Relaxed structures from a DFT study of the fcc Cu(111) / 45.2 O atoms per nm² / fcc Cu(111) junction

They can include metastable forms and reference structures, such as a clean host or a free molecule. Learned potentials proposed many of the starting structures, and made any amorphous part.

The stack (Cu139O30), relaxed in r2SCAN under constraints:
169
Lattice="8.7589 0 0 -4.3794 7.5854 0 0 0 42" pbc="T T F"
Cu 2.92 0 6.5
Cu 7.299 0 6.5
Cu 0.73 1.264 6.5
Cu 5.109 1.264 6.5
Cu -1.46 2.528 6.5
Cu 2.92 2.528 6.5
Cu 0.73 3.793 6.5
Cu 5.109 3.793 6.5
Cu -1.46 5.057 6.5
Cu 2.92 5.057 6.5
Cu -3.65 6.321 6.5
Cu 0.73 6.321 6.5
Cu 1.46 0 8.564
Cu 5.839 0 8.564
Cu -0.73 1.264 8.564
Cu 3.65 1.264 8.564
Cu 1.46 2.528 8.564
Cu 5.839 2.528 8.564
Cu -0.73 3.793 8.564
Cu 3.65 3.793 8.564
Cu -2.92 5.057 8.564
Cu 1.46 5.057 8.564
Cu -0.73 6.321 8.564
Cu 3.65 6.321 8.564
Cu 0.02 0.008 10.619
Cu 4.394 0.002 10.579
Cu 2.177 1.297 10.63
Cu 6.578 1.269 10.609
Cu -0.002 2.52 10.638
Cu 2.194 3.788 10.62
Cu 4.394 5.046 10.618
Cu -0.004 5.052 10.63
Cu -2.18 6.299 10.608
Cu 2.196 6.326 10.598
Cu 4.37 2.544 10.657
Cu -2.184 3.795 10.674
Cu 2.93 0.073 12.542
Cu 5.09 1.282 12.606
Cu 0.809 3.742 12.647
Cu 2.922 5.044 12.611
Cu -3.628 6.319 12.628
Cu 0.771 6.346 12.632
Cu 2.919 7.575 12.633
Cu 7.286 2.481 12.693
Cu 5.048 3.783 12.742
Cu 0.815 1.255 12.812
Cu -1.438 5.099 12.777
Cu 2.931 2.527 12.851
O -0.553 3.627 14.005
O -0.694 6.668 13.983
O 4.328 7.527 13.981
O 6.241 1.306 14.195
O 5.745 4.911 14.216
O 1.871 5.623 14.226
Cu 2.766 0.378 15.001
Cu 4.903 2.218 15.029
Cu 0.644 2.569 15.008
Cu 2.765 4.263 15.036
Cu 7.162 0.35 15.485
Cu -1.913 4.148 15.529
Cu 4.891 5.966 15.482
Cu 0.756 6.231 15.595
O 1.683 1.453 16.055
O 3.806 3.203 16.115
O -0.682 3.215 16.591
O -0.523 7.113 16.639
O 3.818 6.922 16.678
Cu 4.972 4.135 17.326
Cu 2.726 2.292 17.376
Cu -1.644 6.086 17.639
Cu 0.363 4.186 17.723
Cu 2.568 6.031 17.673
Cu 5.001 0.343 17.79
Cu 0.5 0.364 17.769
Cu 7.126 2.211 17.766
O 3.793 3.162 18.619
O 1.695 1.414 18.729
O -2.788 5.062 18.656
O 1.553 5.035 18.844
O 6.043 1.313 18.961
Cu -1.677 4.178 19.834
Cu 5.012 6.101 19.826
Cu 2.739 0.455 19.891
Cu 0.536 2.291 19.853
Cu 0.505 6.092 19.915
Cu 7.25 0.356 19.953
Cu 2.737 4.159 20.028
Cu 4.951 2.351 20.102
O -0.609 3.202 20.986
O -0.54 7.116 21.035
O 4.015 7.024 21.066
O 3.905 3.373 21.293
Cu 0.681 4.121 21.951
Cu 6.963 2.306 22.097
Cu 2.935 5.92 22.083
Cu 0.584 0.572 22.178
Cu 4.812 0.636 22.168
Cu -1.386 5.944 22.195
Cu 5.191 4.198 22.311
Cu 2.681 2.531 22.408
O 1.951 4.767 23.101
O 5.812 1.619 23.391
O 1.389 1.661 23.406
O -2.218 4.824 23.429
Cu 0.817 5.954 23.871
Cu 7.012 0.371 24.044
Cu 2.747 0.591 24.019
Cu -3.365 6.078 24.144
Cu 4.686 2.717 24.474
O -0.293 7.154 24.723
Cu -1.256 3.925 24.815
O 4.072 7.125 24.839
Cu 0.192 1.314 25.314
O 3.716 3.88 25.54
Cu 1.931 3.559 25.604
O 0.153 3.143 25.761
Cu 3.116 5.801 25.899
Cu -1.363 6.138 25.919
Cu 1.099 7.301 26.007
O 6.195 3.257 26.465
O 1.625 0.784 26.671
Cu 4.462 3.354 27.439
Cu 6.693 1.928 27.712
Cu -2.043 4.625 27.72
Cu 2.382 2.11 27.835
Cu 0.127 3.33 27.752
Cu 0.087 0.759 27.873
Cu 4.501 0.779 27.945
Cu 2.299 4.604 27.888
Cu 0.147 5.871 27.869
Cu -2.07 7.087 27.949
Cu 4.508 5.836 27.95
Cu 2.356 7.07 27.953
Cu -1.309 3.301 29.838
Cu 3.102 3.31 29.839
Cu 3.053 0.804 29.944
Cu 7.431 0.812 29.893
Cu 0.867 2.068 29.882
Cu 5.252 2.081 29.853
Cu 5.265 4.549 29.873
Cu 0.856 4.555 29.896
Cu -1.339 5.815 29.881
Cu 3.06 5.821 29.955
Cu -3.53 7.111 29.954
Cu 0.859 7.1 29.954
Cu 1.604 0.783 31.956
Cu 5.983 0.783 31.956
Cu -0.586 2.047 31.956
Cu 3.793 2.047 31.956
Cu 1.604 3.312 31.956
Cu 5.983 3.312 31.956
Cu -0.586 4.576 31.956
Cu 3.793 4.576 31.956
Cu -2.776 5.84 31.956
Cu 1.604 5.84 31.956
Cu -0.586 7.104 31.956
Cu 3.793 7.104 31.956
Cu 0.144 0.783 34.02
Cu 4.523 0.783 34.02
Cu 2.334 2.047 34.02
Cu 6.713 2.047 34.02
Cu 0.144 3.312 34.02
Cu 4.523 3.312 34.02
Cu -2.046 4.576 34.02
Cu 2.334 4.576 34.02
Cu 0.144 5.84 34.02
Cu 4.523 5.84 34.02
Cu -2.046 7.104 34.02
Cu 2.334 7.104 34.02

The stack (Cu137O30), relaxed in r2SCAN under constraints:
167
Lattice="8.7589 0 0 -4.3794 7.5854 0 0 0 42" pbc="T T F"
Cu 2.92 0 6.5
Cu 7.299 0 6.5
Cu 0.73 1.264 6.5
Cu 5.109 1.264 6.5
Cu -1.46 2.528 6.5
Cu 2.92 2.528 6.5
Cu 0.73 3.793 6.5
Cu 5.109 3.793 6.5
Cu -1.46 5.057 6.5
Cu 2.92 5.057 6.5
Cu -3.65 6.321 6.5
Cu 0.73 6.321 6.5
Cu 1.46 0 8.564
Cu 5.839 0 8.564
Cu -0.73 1.264 8.564
Cu 3.65 1.264 8.564
Cu 1.46 2.528 8.564
Cu 5.839 2.528 8.564
Cu -0.73 3.793 8.564
Cu 3.65 3.793 8.564
Cu -2.92 5.057 8.564
Cu 1.46 5.057 8.564
Cu -0.73 6.321 8.564
Cu 3.65 6.321 8.564
Cu -0.002 2.481 10.542
Cu 2.258 3.793 10.547
Cu 4.392 0.016 10.634
Cu 2.209 1.263 10.63
Cu 6.578 1.252 10.608
Cu -0.037 5.12 10.564
Cu -2.196 6.319 10.65
Cu 2.2 6.291 10.639
Cu -4.363 7.565 10.635
Cu 4.422 2.532 10.672
Cu -2.175 3.793 10.668
Cu 4.404 5.051 10.725
Cu 0.744 3.831 12.329
Cu -1.417 2.496 12.616
Cu 2.974 7.56 12.618
Cu 2.963 0.064 12.695
Cu 0.784 1.328 12.663
Cu 5.136 1.288 12.706
Cu 2.96 2.542 12.674
Cu 0.806 6.297 12.687
Cu 5.115 3.75 12.827
Cu -1.494 4.972 12.756
Cu 2.924 5.003 12.753
Cu 5.078 6.309 12.763
O -0.669 6.259 13.922
O -3.035 7.574 14.128
O 6.25 0.062 14.205
O -0.451 2.233 14.318
Cu 0.974 3.356 14.544
O 6.08 4.134 14.494
O 2.266 4.667 14.707
Cu 5.204 1.081 15.292
Cu 3.318 3.294 15.367
Cu -1.631 6.947 15.377
Cu 0.471 1.091 15.569
Cu 2.913 6.948 15.574
Cu 5.125 5.06 15.747
Cu -1.729 3.158 15.778
Cu 0.988 5.383 15.902
O 4.128 2.029 16.408
O 1.782 0.314 16.667
O -0.462 6.164 16.746
O 3.994 6.074 16.832
O -0.511 2.208 16.909
Cu 5.219 3.087 17.596
Cu 2.852 1.342 17.79
Cu -1.501 5.09 17.816
Cu 2.801 5.174 17.907
Cu 0.541 3.233 18.002
Cu 0.618 7.003 17.979
Cu 7.209 1.275 18.081
Cu -3.812 7.035 18.15
O 3.898 2.381 18.905
O 6.206 4.067 18.919
O 1.733 4.175 19.038
O 6.052 0.354 19.176
O 1.701 0.542 19.208
Cu 5.126 5.093 20.004
Cu 0.665 5.169 20.135
Cu 2.938 6.96 20.084
Cu -1.504 3.222 20.213
Cu 4.992 1.398 20.318
Cu 2.858 3.351 20.301
Cu -1.6 7.122 20.279
Cu 0.578 1.411 20.366
O 3.975 5.922 21.183
O -0.34 6.207 21.257
O -0.553 2.298 21.463
O 3.993 2.468 21.504
Cu -3.642 6.908 22.256
Cu 0.777 7.229 22.32
Cu 2.871 5.066 22.43
Cu -1.38 5.176 22.363
Cu 5.275 3.253 22.509
Cu 2.976 1.408 22.568
Cu 0.548 3.23 22.569
O 1.77 0.331 23.415
O 6.201 0.575 23.421
O -2.359 4.214 23.532
O 1.738 4.187 23.636
O 4.008 5.923 24.093
Cu 4.874 1.265 24.503
Cu 0.778 1.386 24.567
Cu -1.227 3.176 24.563
Cu -1.5 6.959 24.558
Cu 0.608 5.146 24.749
Cu 2.727 3.133 24.814
Cu 2.661 7.052 24.836
Cu 4.907 4.521 25.034
Cu -3.773 6.818 25.55
O 3.653 1.891 25.796
O -0.211 2.254 25.801
O -0.617 5.995 25.823
O 6.089 3.401 26.018
O 6.091 0.472 26.143
Cu 6.933 1.857 27.305
Cu 4.634 3.096 27.328
Cu 2.512 4.366 27.336
Cu -1.932 6.868 27.288
Cu 4.641 0.512 27.445
Cu 2.487 1.809 27.379
Cu 0.385 3.14 27.407
Cu -1.857 4.406 27.45
Cu 0.371 5.603 27.441
Cu 2.594 6.828 27.365
Cu 0.357 0.582 27.462
Cu 4.672 5.57 27.502
Cu 3.242 0.552 29.435
Cu 7.622 0.575 29.439
Cu 5.449 1.822 29.418
Cu -1.12 3.078 29.427
Cu 3.261 3.083 29.416
Cu 1.064 4.354 29.431
Cu -1.133 5.624 29.439
Cu -3.307 6.879 29.447
Cu 1.077 1.84 29.455
Cu 5.44 4.318 29.465
Cu 3.232 5.614 29.461
Cu 1.07 6.886 29.457
Cu 1.804 0.555 31.497
Cu 6.184 0.555 31.497
Cu -0.385 1.819 31.497
Cu 3.994 1.819 31.497
Cu 1.804 3.084 31.497
Cu 6.184 3.084 31.497
Cu -0.385 4.348 31.497
Cu 3.994 4.348 31.497
Cu -2.575 5.612 31.497
Cu 1.804 5.612 31.497
Cu -0.385 6.876 31.497
Cu 3.994 6.876 31.497
Cu 0.344 0.555 33.562
Cu 4.724 0.555 33.562
Cu 2.534 1.819 33.562
Cu 6.914 1.819 33.562
Cu 0.344 3.084 33.562
Cu 4.724 3.084 33.562
Cu -1.845 4.348 33.562
Cu 2.534 4.348 33.562
Cu 0.344 5.612 33.562
Cu 4.724 5.612 33.562
Cu -1.845 6.876 33.562
Cu 2.534 6.876 33.562

The stack (Cu136O30, net moment 3.1 μB), relaxed in r2SCAN under constraints:
166
Lattice="8.7589 0 0 -4.3794 7.5854 0 0 0 42" pbc="T T F"
Cu 2.92 0 6.5
Cu 7.299 0 6.5
Cu 0.73 1.264 6.5
Cu 5.109 1.264 6.5
Cu -1.46 2.528 6.5
Cu 2.92 2.528 6.5
Cu 0.73 3.793 6.5
Cu 5.109 3.793 6.5
Cu -1.46 5.057 6.5
Cu 2.92 5.057 6.5
Cu -3.65 6.321 6.5
Cu 0.73 6.321 6.5
Cu 1.46 0 8.564
Cu 5.839 0 8.564
Cu -0.73 1.264 8.564
Cu 3.65 1.264 8.564
Cu 1.46 2.528 8.564
Cu 5.839 2.528 8.564
Cu -0.73 3.793 8.564
Cu 3.65 3.793 8.564
Cu -2.92 5.057 8.564
Cu 1.46 5.057 8.564
Cu -0.73 6.321 8.564
Cu 3.65 6.321 8.564
Cu 0.023 0.009 10.614
Cu 4.398 0.002 10.578
Cu 2.18 1.297 10.631
Cu 6.579 1.269 10.608
Cu 0.001 2.52 10.636
Cu 2.197 3.788 10.617
Cu 4.397 5.045 10.615
Cu -0.001 5.052 10.628
Cu -2.175 6.3 10.604
Cu 2.199 6.325 10.595
Cu 4.372 2.544 10.659
Cu -2.18 3.795 10.674
Cu 2.936 0.072 12.54
Cu 5.094 1.283 12.608
Cu 0.815 3.743 12.638
Cu 2.932 5.041 12.606
Cu -3.621 6.318 12.615
Cu 0.78 6.345 12.631
Cu 2.927 7.573 12.623
Cu 7.294 2.479 12.688
Cu 5.056 3.784 12.742
Cu 0.825 1.254 12.819
Cu -1.43 5.101 12.774
Cu 2.938 2.526 12.857
O -0.537 3.617 14.003
O -0.679 6.675 13.98
O 4.337 7.514 13.974
O 6.258 1.3 14.184
O 5.772 4.908 14.219
O 1.878 5.587 14.217
Cu 2.799 0.406 14.998
Cu 4.956 2.241 15.04
Cu 0.677 2.579 15.009
Cu 2.821 4.272 15.046
Cu 7.188 0.359 15.475
Cu -1.858 4.174 15.519
Cu 4.926 5.989 15.464
Cu 0.794 6.24 15.582
O 1.715 1.47 16.066
O 3.876 3.234 16.131
O -0.609 3.278 16.591
O -0.462 7.159 16.615
O 3.861 6.95 16.664
Cu 5.016 4.149 17.348
Cu 2.751 2.344 17.414
Cu -1.564 6.125 17.622
Cu 0.523 0.437 17.732
Cu 0.439 4.226 17.737
Cu 2.642 6.052 17.687
Cu 5.042 0.426 17.752
Cu 7.156 2.303 17.75
O -2.682 5.067 18.626
O 3.848 3.238 18.691
O 1.629 1.505 18.762
O 6.043 1.43 18.929
O 1.633 5.055 18.866
Cu 5.05 6.085 19.752
Cu 7.224 0.406 19.873
Cu 2.71 0.535 19.866
Cu -1.619 4.226 19.886
Cu 0.579 6.147 19.879
Cu 0.53 2.361 19.951
Cu 4.952 2.394 20.129
Cu 2.751 4.177 20.094
O 3.946 6.967 20.922
O -0.448 7.252 20.919
O -0.58 3.282 21.096
O 3.871 3.342 21.373
Cu 2.764 6.096 22.028
Cu 0.584 0.391 22.081
Cu 5.083 0.531 22.066
Cu -1.462 6.223 22.056
Cu 7.108 2.296 22.248
Cu 0.539 4.269 22.189
Cu 5.142 4.335 22.235
Cu 2.766 2.296 22.391
O -2.45 5.295 23.248
O 1.627 5.328 23.243
O 1.67 1.181 23.315
O 6.105 1.265 23.385
Cu 7.509 0.249 24.124
Cu 0.469 6.434 24.24
Cu 0.572 2.299 24.285
Cu -1.343 4.202 24.299
Cu 2.407 4.215 24.473
Cu 4.772 1.79 24.929
Cu -2.417 7.459 24.947
O 3.787 0.142 25.042
Cu 4.909 5.134 24.969
O 4.544 6.958 24.987
O 5.643 3.429 25.124
O -0.274 3.321 25.559
O 2.005 7.138 25.75
O 2.886 3.229 25.904
Cu 3.697 7.138 26.92
Cu 5.818 3.367 27.046
Cu -0.733 4.649 27.031
Cu -0.746 7.149 26.979
Cu 5.858 0.847 27.09
Cu -0.737 2.081 27.052
Cu 1.4 3.344 27.15
Cu 3.66 4.65 27.082
Cu -2.873 5.909 27.131
Cu 1.453 5.853 27.065
Cu 1.451 0.82 27.184
Cu 3.672 2.016 27.178
Cu -0.029 0.827 29.104
Cu 4.395 0.813 29.139
Cu 6.557 2.1 29.108
Cu -0.009 3.353 29.136
Cu 4.394 3.368 29.15
Cu -2.185 4.611 29.121
Cu 2.186 4.627 29.137
Cu -0.006 5.877 29.08
Cu 4.378 5.896 29.106
Cu -2.154 7.149 29.149
Cu 2.213 7.139 29.12
Cu 2.19 2.092 29.177
Cu 2.932 0.829 31.185
Cu 7.311 0.829 31.185
Cu 0.742 2.093 31.185
Cu 5.122 2.093 31.185
Cu -1.448 3.357 31.185
Cu 2.932 3.357 31.185
Cu 0.742 4.621 31.185
Cu 5.122 4.621 31.185
Cu -1.448 5.886 31.185
Cu 2.932 5.886 31.185
Cu -3.637 7.15 31.185
Cu 0.742 7.15 31.185
Cu 1.472 0.829 33.249
Cu 5.851 0.829 33.249
Cu -0.718 2.093 33.249
Cu 3.662 2.093 33.249
Cu 1.472 3.357 33.249
Cu 5.851 3.357 33.249
Cu -0.718 4.621 33.249
Cu 3.662 4.621 33.249
Cu -2.907 5.886 33.249
Cu 1.472 5.886 33.249
Cu -0.718 7.15 33.249
Cu 3.662 7.15 33.249

The stack (Cu136O30, net moment 2.5 μB), relaxed in r2SCAN under constraints:
166
Lattice="8.7589 0 0 -4.3794 7.5854 0 0 0 42" pbc="T T F"
Cu 2.92 0 6.5
Cu 7.299 0 6.5
Cu 0.73 1.264 6.5
Cu 5.109 1.264 6.5
Cu -1.46 2.528 6.5
Cu 2.92 2.528 6.5
Cu 0.73 3.793 6.5
Cu 5.109 3.793 6.5
Cu -1.46 5.057 6.5
Cu 2.92 5.057 6.5
Cu -3.65 6.321 6.5
Cu 0.73 6.321 6.5
Cu 1.46 0 8.564
Cu 5.839 0 8.564
Cu -0.73 1.264 8.564
Cu 3.65 1.264 8.564
Cu 1.46 2.528 8.564
Cu 5.839 2.528 8.564
Cu -0.73 3.793 8.564
Cu 3.65 3.793 8.564
Cu -2.92 5.057 8.564
Cu 1.46 5.057 8.564
Cu -0.73 6.321 8.564
Cu 3.65 6.321 8.564
Cu 2.214 1.262 10.599
Cu 6.576 1.262 10.579
Cu 4.402 2.537 10.632
Cu 0.022 2.553 10.598
Cu -2.196 3.804 10.625
Cu 2.183 3.802 10.635
Cu -2.184 6.311 10.631
Cu 2.204 6.311 10.612
Cu -4.369 7.581 10.609
Cu 0.01 7.584 10.607
Cu -0.004 5.053 10.656
Cu 4.387 5.064 10.676
Cu 0.769 1.326 12.577
Cu 2.994 2.524 12.637
Cu 7.28 2.504 12.561
Cu 0.802 6.328 12.632
Cu 2.954 7.583 12.616
Cu 2.966 0.06 12.657
Cu 5.129 1.29 12.654
Cu 5.093 3.767 12.733
Cu -1.52 5 12.721
Cu 2.957 5.052 12.699
Cu 5.056 6.332 12.724
Cu 0.761 3.784 12.771
O -0.64 6.243 13.908
O 1.371 0.061 14.036
O -0.219 2.509 14
O 6.198 0.3 14.179
O 1.898 4.579 14.292
O 6.041 4.238 14.367
Cu 2.949 3.374 15.145
Cu 5.102 1.318 15.228
Cu 0.569 1.37 15.321
Cu -1.645 7.03 15.317
Cu 4.992 5.149 15.542
Cu 2.796 7.08 15.508
Cu -1.694 3.286 15.571
Cu 0.832 5.327 15.601
O 3.92 2.274 16.241
O 1.706 0.461 16.53
O -0.403 6.278 16.631
O -0.486 2.348 16.656
O 3.914 6.157 16.668
Cu 5.087 3.229 17.417
Cu 2.817 1.457 17.679
Cu -1.467 5.231 17.687
Cu 2.749 5.21 17.727
Cu 7.193 1.435 17.821
Cu 0.551 3.352 17.782
Cu 0.686 7.171 17.802
Cu -3.841 7.147 17.927
O 6.138 4.208 18.674
O 3.935 2.427 18.839
O 1.735 4.209 18.9
O 6.075 0.564 19.003
O 1.645 0.615 19.057
Cu 5.082 5.208 19.797
Cu 0.661 5.253 19.937
Cu 2.912 7.119 19.905
Cu -1.594 3.378 19.967
Cu -1.62 7.21 20.088
Cu 0.549 1.523 20.186
Cu 2.782 3.325 20.206
Cu 4.995 1.507 20.254
O 3.99 6.091 20.982
O -0.358 6.298 21.04
O -0.606 2.477 21.242
O 3.884 2.456 21.494
Cu 2.813 5.231 22.108
Cu -1.418 5.331 22.194
Cu -3.776 7.094 22.176
Cu 0.753 7.224 22.173
Cu 0.567 3.425 22.319
Cu 7.097 1.45 22.367
Cu 5.134 3.465 22.369
Cu 2.769 1.413 22.506
O 1.686 4.477 23.346
O 1.666 0.301 23.43
O -2.458 4.44 23.37
O 6.119 0.397 23.5
Cu 3.141 6.964 24.233
Cu 0.498 5.558 24.349
Cu 0.573 1.428 24.396
Cu -1.343 3.347 24.418
Cu 2.426 3.334 24.573
Cu 4.769 0.908 25.039
Cu 4.902 4.257 25.084
O 4.543 6.084 25.106
Cu -2.414 6.577 25.054
O -0.588 6.84 25.144
O 5.633 2.551 25.232
O -0.277 2.448 25.669
O 1.995 6.245 25.855
O 2.868 2.345 26.015
Cu 3.686 6.253 27.03
Cu -0.746 3.766 27.143
Cu -0.757 6.265 27.084
Cu 8.01 1.198 27.155
Cu 5.806 2.481 27.152
Cu 3.648 3.764 27.191
Cu -2.884 5.024 27.243
Cu 1.441 4.969 27.179
Cu 1.468 7.545 27.195
Cu 3.662 1.13 27.282
Cu 1.385 2.46 27.26
Cu -2.939 7.521 27.29
Cu 6.545 1.213 29.213
Cu -0.022 2.467 29.244
Cu 2.173 3.741 29.246
Cu 6.561 3.724 29.23
Cu -0.019 4.991 29.189
Cu 4.366 5.009 29.214
Cu 2.201 6.253 29.228
Cu 0.004 7.512 29.245
Cu 4.338 7.527 29.21
Cu 2.179 1.206 29.284
Cu 4.381 2.481 29.257
Cu -2.166 6.263 29.256
Cu 0.729 1.205 31.292
Cu 5.108 1.205 31.292
Cu 2.919 2.469 31.292
Cu 7.298 2.469 31.292
Cu 0.729 3.733 31.292
Cu 5.108 3.733 31.292
Cu -1.461 4.998 31.292
Cu 2.919 4.998 31.292
Cu 0.729 6.262 31.292
Cu 5.108 6.262 31.292
Cu -1.461 7.526 31.292
Cu 2.919 7.526 31.292
Cu 3.649 1.205 33.356
Cu 8.028 1.205 33.356
Cu 1.459 2.469 33.356
Cu 5.838 2.469 33.356
Cu -0.731 3.733 33.356
Cu 3.649 3.733 33.356
Cu 1.459 4.998 33.356
Cu 5.838 4.998 33.356
Cu -0.731 6.262 33.356
Cu 3.649 6.262 33.356
Cu -2.921 7.526 33.356
Cu 1.459 7.526 33.356

The stack (Cu137O30, net moment 2.8 μB), relaxed in r2SCAN under constraints:
167
Lattice="8.7589 0 0 -4.3794 7.5854 0 0 0 42" pbc="T T F"
Cu 2.92 0 6.5
Cu 7.299 0 6.5
Cu 0.73 1.264 6.5
Cu 5.109 1.264 6.5
Cu -1.46 2.528 6.5
Cu 2.92 2.528 6.5
Cu 0.73 3.793 6.5
Cu 5.109 3.793 6.5
Cu -1.46 5.057 6.5
Cu 2.92 5.057 6.5
Cu -3.65 6.321 6.5
Cu 0.73 6.321 6.5
Cu 1.46 0 8.564
Cu 5.839 0 8.564
Cu -0.73 1.264 8.564
Cu 3.65 1.264 8.564
Cu 1.46 2.528 8.564
Cu 5.839 2.528 8.564
Cu -0.73 3.793 8.564
Cu 3.65 3.793 8.564
Cu -2.92 5.057 8.564
Cu 1.46 5.057 8.564
Cu -0.73 6.321 8.564
Cu 3.65 6.321 8.564
Cu 0.019 0.009 10.615
Cu 4.391 0.001 10.576
Cu 2.173 1.296 10.631
Cu 6.575 1.27 10.605
Cu -0.004 2.519 10.64
Cu 2.188 3.787 10.62
Cu -0.007 5.049 10.63
Cu 4.389 5.046 10.614
Cu -2.182 6.298 10.605
Cu 2.192 6.324 10.594
Cu 4.366 2.544 10.652
Cu -2.186 3.795 10.674
Cu 2.926 0.072 12.539
Cu 5.084 1.282 12.597
Cu 2.918 5.042 12.607
Cu -3.633 6.317 12.617
Cu 0.765 6.346 12.627
Cu 2.914 7.573 12.618
Cu 7.282 2.478 12.69
Cu 0.801 3.739 12.652
Cu 5.042 3.783 12.736
Cu 0.813 1.249 12.828
Cu 2.926 2.525 12.841
Cu -1.445 5.097 12.777
O -0.565 3.622 14.01
O -0.702 6.666 13.979
O 4.309 7.506 13.977
O 6.228 1.303 14.182
O 5.732 4.911 14.218
O 1.848 5.588 14.215
Cu 2.747 0.374 14.997
Cu 4.906 2.225 15.026
Cu 0.622 2.557 15.019
Cu 2.762 4.248 15.034
Cu 7.14 0.348 15.473
Cu -1.926 4.147 15.522
Cu 4.865 5.976 15.465
Cu 0.74 6.215 15.577
O 1.65 1.427 16.064
O 3.805 3.197 16.114
O -0.708 3.213 16.593
O -0.53 7.1 16.625
O 3.793 6.929 16.668
Cu 4.91 4.152 17.333
Cu 2.71 2.268 17.403
Cu -1.678 6.101 17.616
Cu 0.495 0.367 17.746
Cu 0.34 4.18 17.725
Cu 2.553 6.028 17.663
Cu 4.971 0.343 17.781
Cu 7.089 2.215 17.762
O -2.86 5.123 18.631
O 3.785 3.185 18.663
O 1.673 1.363 18.773
O 1.526 5.044 18.835
O 6.01 1.309 18.953
Cu -1.721 4.214 19.757
Cu 4.885 6.086 19.829
Cu 0.505 2.256 19.862
Cu 7.144 0.318 20.005
Cu 2.67 0.412 19.981
Cu 2.713 4.201 20.022
Cu 0.494 6.066 19.957
Cu 4.939 2.364 20.085
O -0.643 3.255 20.902
O 3.841 6.9 21.108
O -0.567 7.063 21.081
O 3.901 3.423 21.262
Cu 6.996 2.328 22.032
Cu 0.539 4.124 22.021
Cu 0.656 0.351 22.082
Cu 4.891 0.549 22.136
Cu 2.675 5.884 22.15
Cu 2.752 2.372 22.246
Cu 5.067 4.337 22.34
Cu -1.51 6.094 22.343
O 1.64 1.35 23.265
O 5.979 1.482 23.275
O 1.639 4.848 23.283
O -2.505 5.086 23.529
O 3.743 7.205 24.148
Cu 3.148 0.687 24.187
Cu 4.856 2.64 24.246
Cu 0.506 6.015 24.219
Cu -1.198 4.041 24.367
Cu -0.074 1.29 24.703
Cu 6.461 0.164 24.871
Cu 3.664 5.56 24.941
Cu 1.925 3.431 24.991
Cu -2.664 6.295 24.954
O 4.574 0.003 25.215
O 0.142 3.057 25.165
O 3.712 3.741 25.254
O 1.871 0.316 25.942
O 6.185 2.938 25.885
Cu 6.986 1.594 27.012
Cu 4.777 0.369 27.133
Cu 4.713 2.948 27.148
Cu 0.381 2.966 27.129
Cu -1.808 4.266 27.071
Cu 2.584 6.688 27.123
Cu 0.317 0.404 27.153
Cu 2.584 1.712 27.164
Cu 2.58 4.234 27.208
Cu 0.412 5.446 27.161
Cu 4.777 5.503 27.203
Cu -1.747 6.669 27.255
Cu 3.326 0.421 29.216
Cu 7.677 0.418 29.163
Cu 1.106 1.679 29.197
Cu 5.499 1.664 29.157
Cu -1.077 2.922 29.162
Cu 3.319 2.926 29.194
Cu 1.115 4.185 29.204
Cu 5.502 4.198 29.203
Cu -1.073 5.436 29.194
Cu 3.309 5.472 29.216
Cu -3.265 6.739 29.236
Cu 1.117 6.724 29.196
Cu 1.854 0.407 31.251
Cu 6.233 0.407 31.251
Cu -0.336 1.671 31.251
Cu 4.043 1.671 31.251
Cu 1.854 2.935 31.251
Cu 6.233 2.935 31.251
Cu -0.336 4.199 31.251
Cu 4.043 4.199 31.251
Cu -2.526 5.464 31.251
Cu 1.854 5.464 31.251
Cu -0.336 6.728 31.251
Cu 4.043 6.728 31.251
Cu 0.394 0.407 33.315
Cu 4.773 0.407 33.315
Cu 2.584 1.671 33.315
Cu 6.963 1.671 33.315
Cu 0.394 2.935 33.315
Cu 4.773 2.935 33.315
Cu -1.796 4.199 33.315
Cu 2.584 4.199 33.315
Cu 0.394 5.464 33.315
Cu 4.773 5.464 33.315
Cu -1.796 6.728 33.315
Cu 2.584 6.728 33.315
